Relaxed surfaces of CuGe4Nb16C8Se8 (R3m)

Miller indices refer to the conventional cell with roughly a = 6.7 Å, c = 47.0 Å. A slab's termination, or an adsorbate's site, needn't be the most stable one. Unless it was free, the lattice is the bulk crystal's, which may come from another functional.

A (0001) slab (8 C, 1 Cu, 4 Ge, 16 Nb and 8 Se atoms), relaxed in r2SCAN with the first 20 atoms held:
37
Lattice="6.6448 0 0 -3.3224 5.7546 0 0 0 28.3006" pbc="T T F"
Nb 0 1.926 10.684
Nb 3.322 1.918 10.697
Nb -1.654 4.791 10.684
Nb 1.654 4.791 10.684
C 0 0 11.853
C 3.322 0.012 11.852
C 1.671 2.871 11.852
C 4.973 2.871 11.852
Nb 1.659 0.958 12.983
Nb 4.986 0.958 12.983
Nb 0 3.836 12.964
Nb 3.322 3.839 12.983
Ge 0 1.927 14.905
Ge 3.322 1.918 14.902
Ge -1.654 4.791 14.905
Ge 1.654 4.791 14.905
Nb 1.661 0.959 16.829
Nb 4.984 0.959 16.829
Nb 0 3.836 16.841
Nb 3.322 3.836 16.829
Cu 0 0 7.663
Se 1.702 0.983 8.88
Se 4.942 0.983 8.88
Se 0 3.836 8.913
Se 3.322 3.789 8.88
C 0 0 17.961
C 3.322 0.002 17.962
C 1.663 2.876 17.962
C 4.981 2.876 17.962
Nb 0 1.918 19.144
Nb 3.322 1.918 19.144
Nb -1.662 4.796 19.144
Nb 1.662 4.796 19.144
Se 1.661 0.959 20.909
Se 4.984 0.959 20.909
Se 0 3.836 20.908
Se 3.322 3.836 20.909

A (0001) slab (8 C, 1 Cu, 4 Ge, 16 Nb and 8 Se atoms), relaxed in r2SCAN with the first 28 atoms held:
37
Lattice="6.6448 0 0 -3.3224 5.7546 0 0 0 28.3006" pbc="T T F"
Se 1.661 0.959 6.141
Se 4.984 0.959 6.141
Se 0 3.836 6.143
Se 3.322 3.836 6.141
Nb 0 1.918 7.907
Nb 3.322 1.918 7.907
Nb -1.662 4.796 7.907
Nb 1.662 4.796 7.907
C 0 0 9.09
C 3.322 0.002 9.088
C 1.663 2.876 9.088
C 4.981 2.876 9.088
Nb 1.661 0.959 10.222
Nb 4.984 0.959 10.222
Nb 0 3.836 10.209
Nb 3.322 3.836 10.222
Ge 0 1.927 12.146
Ge 3.322 1.918 12.149
Ge -1.654 4.791 12.146
Ge 1.654 4.791 12.146
Nb 1.659 0.958 14.068
Nb 4.986 0.958 14.068
Nb 0 3.836 14.086
Nb 3.322 3.839 14.068
C 0 0 15.198
C 3.322 0.012 15.199
C 1.671 2.871 15.199
C 4.973 2.871 15.199
Nb 3.322 1.918 16.32
Nb 0 1.925 16.364
Nb -1.655 4.792 16.364
Nb 1.655 4.792 16.364
Se 0 3.836 18.134
Se 1.708 0.986 18.163
Se 4.936 0.986 18.163
Se 3.322 3.782 18.163
Cu 0 0 19.365
